Relaxed surfaces of NaTaTe2 (P21/m)

Miller indices refer to the conventional cell with roughly a = 6.7 Å, b = 3.8 Å, c = 8.0 Å, beta = 90.5°. A slab's termination, or an adsorbate's site, needn't be the most stable one. Unless it was free, the lattice is the bulk crystal's, which may come from another functional.

A (100) slab (4 Na, 4 Ta and 8 Te atoms), relaxed in r2SCAN+rVV10:
16
Lattice="3.7594 0 0 0 7.9594 0 0 0 27.2365" pbc="T T F"
Te 0.94 1.227 7.373
Na 2.82 3.616 8.182
Ta 2.82 0.098 9.167
Te 0.94 6.003 9.45
Te 2.82 2.102 11.003
Ta 0.94 0.075 11.502
Na 0.94 4.308 12.077
Te 2.82 6.544 13.085
Te 0.94 1.455 14.151
Na 2.82 3.691 15.16
Ta 2.82 7.925 15.735
Te 0.94 5.897 16.233
Te 2.82 1.997 17.786
Ta 0.94 7.901 18.07
Na 0.94 4.384 19.054
Te 2.82 6.772 19.864

A (001) slab (4 Na, 4 Ta and 8 Te atoms), relaxed in r2SCAN+rVV10:
16
Lattice="3.7594 0 0 0 6.6645 0 0 0 30.4271" pbc="T T F"
Na 2.82 4.654 7.706
Te 2.82 0.653 9.16
Te 0.94 3.835 9.843
Ta 0.94 1.192 11.16
Ta 2.82 5.485 11.272
Te 2.82 2.822 12.671
Te 0.94 6.033 13.257
Na 0.94 1.862 15.021
Na 2.82 4.755 15.406
Te 2.82 0.583 17.17
Te 0.94 3.794 17.756
Ta 0.94 1.132 19.155
Ta 2.82 5.424 19.267
Te 2.82 2.782 20.584
Te 0.94 5.963 21.267
Na 0.94 1.962 22.721

A (10-1) slab (6 Na, 6 Ta and 12 Te atoms), relaxed in r2SCAN+rVV10:
24
Lattice="3.7594 0 0 0 10.3501 0 0 0 28.7204" pbc="T T F"
Te 0.94 5.259 7.369
Te 0.94 9.075 7.889
Na 0.94 2.207 8.078
Ta 2.82 6.991 8.488
Ta 0.94 5.418 10.214
Na 2.82 10.202 10.174
Te 2.82 3.221 10.407
Te 2.82 7.255 11.196
Te 0.94 0.685 12.558
Te 0.94 4.708 13.095
Ta 2.82 2.549 13.407
Na 0.94 8.129 13.467
Ta 0.94 1.11 15.313
Na 2.82 5.881 15.253
Te 2.82 9.301 15.626
Te 2.82 2.975 16.163
Te 0.94 6.754 17.524
Te 0.94 0.438 18.313
Na 0.94 3.807 18.547
Ta 2.82 8.591 18.507
Ta 0.94 7.018 20.233
Na 2.82 1.452 20.643
Te 2.82 4.934 20.831
Te 2.82 8.751 21.351

A (10-3) slab (10 Na, 10 Ta and 20 Te atoms), relaxed in r2SCAN+rVV10:
40
Lattice="3.7594 0 0 0 21.4747 0 0 0 30.4285" pbc="T T F"
Na 0.94 6.338 7.737
Te 0.94 9.309 8.277
Te 2.82 6.042 10.022
Ta 2.82 10.274 10.09
Na 0.94 21.185 10.263
Te 0.94 12.389 10.545
Te 0.94 2.743 10.582
Ta 0.94 8.075 10.861
Ta 2.82 3.989 12.231
Na 0.94 15.124 12.324
Te 2.82 9.207 12.595
Te 2.82 21.254 12.556
Te 0.94 6.043 13.022
Na 2.82 12.245 13.106
Te 0.94 18.082 13.055
Ta 0.94 1.848 13.24
Ta 2.82 19.277 14.757
Te 2.82 3.092 14.866
Te 2.82 15.037 14.859
Na 0.94 8.835 14.977
Na 2.82 6.07 15.451
Te 0.94 11.813 15.562
Te 0.94 21.344 15.569
Ta 0.94 17.103 15.671
Ta 2.82 13.058 17.188
Na 0.94 2.661 17.323
Te 2.82 8.863 17.407
Te 2.82 18.298 17.373
Te 0.94 5.698 17.834
Te 0.94 15.126 17.873
Na 2.82 21.256 18.104
Ta 0.94 10.916 18.197
Ta 2.82 6.83 19.567
Te 2.82 12.162 19.847
Te 2.82 2.517 19.883
Na 2.82 15.195 20.165
Ta 0.94 4.632 20.338
Te 0.94 8.864 20.407
Te 2.82 5.596 22.151
Na 2.82 8.568 22.692
